Relaxed crystal structures

LaPtHg6 (Cmmm), relaxed in r2SCAN:
{"group": "Cmmm", "cell": {"a": 4.767, "b": 34.95, "c": 4.783}, "sites": [["La", "4i", 0, 0.0712, 0], ["Pt", "4i", 0, 0.175, 0], ["Hg", "2b", 0.5, 0, 0], ["Hg", "2d", 0, 0, 0.5], ["Hg", "4j", 0, 0.4391, 0.5], ["Hg", "4j", 0, 0.1319, 0.5], ["Hg", "4i", 0, 0.3679, 0], ["Hg", "4j", 0, 0.2189, 0.5], ["Hg", "4i", 0, 0.2812, 0]]}

LaPd5Hg4 (Cmmm), relaxed in r2SCAN:
{"group": "Cmmm", "cell": {"a": 4.29, "b": 20.767, "c": 4.32}, "sites": [["La", "2a", 0, 0, 0], ["Pd", "2c", 0.5, 0, 0.5], ["Pd", "4j", 0, 0.0976, 0.5], ["Pd", "4i", 0, 0.4024, 0], ["Hg", "4i", 0, 0.1905, 0], ["Hg", "4j", 0, 0.3127, 0.5]]}

Pb4LaTe5 (I4/mmm), relaxed in r2SCAN:
{"group": "I4/mmm", "cell": {"a": 4.63, "c": 32.865}, "sites": [["La", "2a", 0, 0, 0], ["Pb", "4e", 0, 0, 0.2018], ["Pb", "4e", 0, 0, 0.3979], ["Te", "2b", 0, 0, 0.5], ["Te", "4e", 0, 0, 0.0992], ["Te", "4e", 0, 0, 0.2998]]}

LaPt4Hg (F-43m), relaxed in r2SCAN:
{"group": "F-43m", "cell": {"a": 7.687}, "sites": [["La", "4a", 0, 0, 0], ["Hg", "4c", 0.25, 0.25, 0.25], ["Pt", "16e", 0.6243, 0.6243, 0.6243]]}

LaPt4Hg (F-43m), relaxed in LDA:
{"group": "F-43m", "cell": {"a": 7.564}, "sites": [["La", "4a", 0, 0, 0], ["Hg", "4c", 0.25, 0.25, 0.25], ["Pt", "16e", 0.6243, 0.6243, 0.6243]]}

LaPd3S4 (Pm-3n), relaxed in LDA:
{"group": "Pm-3n", "cell": {"a": 6.628}, "sites": [["La", "2a", 0, 0, 0], ["Pd", "6d", 0.25, 0.5, 0], ["S", "8e", 0.25, 0.25, 0.25]]}

LaPd3Se4 (Pm-3n), relaxed in r2SCAN:
{"group": "Pm-3n", "cell": {"a": 7.079}, "sites": [["La", "2a", 0, 0, 0], ["Pd", "6d", 0.25, 0.5, 0], ["Se", "8e", 0.25, 0.25, 0.25]]}

LaPt3Se4 (Pm-3n), relaxed in LDA:
{"group": "Pm-3n", "cell": {"a": 6.934}, "sites": [["La", "2a", 0, 0, 0], ["Pt", "6d", 0.25, 0.5, 0], ["Se", "8e", 0.25, 0.25, 0.25]]}

LaPt4Au (F-43m), relaxed in r2SCAN:
{"group": "F-43m", "cell": {"a": 7.634}, "sites": [["La", "4a", 0, 0, 0], ["Au", "4c", 0.25, 0.25, 0.25], ["Pt", "16e", 0.6243, 0.6243, 0.6243]]}

LaPt3Au2 (R3m), relaxed in LDA:
{"group": "R3m", "cell": {"a": 5.357, "c": 13.055}, "sites": [["La", "3a", 0, 0, 0], ["Au", "3a", 0, 0, 0.2481], ["Au", "3a", 0, 0, 0.6227], ["Pt", "9b", 0.4991, 0.5009, 0.1234]]}

LaPt2Au3 (Imm2), relaxed in LDA:
{"group": "Imm2", "cell": {"a": 5.376, "b": 5.429, "c": 7.567}, "sites": [["La", "2a", 0, 0, 0], ["Au", "2b", 0, 0.5, 0.2559], ["Pt", "4d", 0, 0.2493, 0.6301], ["Au", "4c", 0.2489, 0, 0.3817]]}

LaPt3Au2 (R3m), relaxed in r2SCAN:
{"group": "R3m", "cell": {"a": 5.446, "c": 13.289}, "sites": [["La", "3a", 0, 0, 0], ["Au", "3a", 0, 0, 0.2483], ["Au", "3a", 0, 0, 0.622], ["Pt", "9b", 0.4992, 0.5008, 0.1229]]}

LaPt4Hg (P63mc), relaxed in r2SCAN:
{"group": "P6_3mc", "cell": {"a": 5.451, "c": 8.888}, "sites": [["La", "2b", "1/3", "2/3", 0.0625], ["Hg", "2b", "1/3", "2/3", 0.4364], ["Pt", "2a", 0, 0, -0.0149], ["Pt", "6c", 0.8324, 0.1676, 0.2381]]}

LaIr4Hg (P63mc), no spin, relaxed in r2SCAN:
{"group": "P6_3mc", "cell": {"a": 5.386, "c": 8.657}, "sites": [["La", "2b", "1/3", "2/3", 0.0625], ["Hg", "2b", "1/3", "2/3", 0.4396], ["Ir", "2a", 0, 0, -0.0204], ["Ir", "6c", 0.8307, 0.1693, 0.2392]]}

LaIr4Hg (F-43m), no spin, relaxed in r2SCAN:
{"group": "F-43m", "cell": {"a": 7.589}, "sites": [["La", "4a", 0, 0, 0], ["Hg", "4c", 0.25, 0.25, 0.25], ["Ir", "16e", 0.6245, 0.6245, 0.6245]]}

LaPt4Hg (Cmmm), relaxed in r2SCAN:
{"group": "Cmmm", "cell": {"a": 5.468, "b": 9.534, "c": 4.532}, "sites": [["La", "2a", 0, 0, 0], ["Hg", "2c", 0.5, 0, 0.5], ["Pt", "4i", 0, 0.3163, 0], ["Pt", "4f", 0.25, 0.25, 0.5]]}
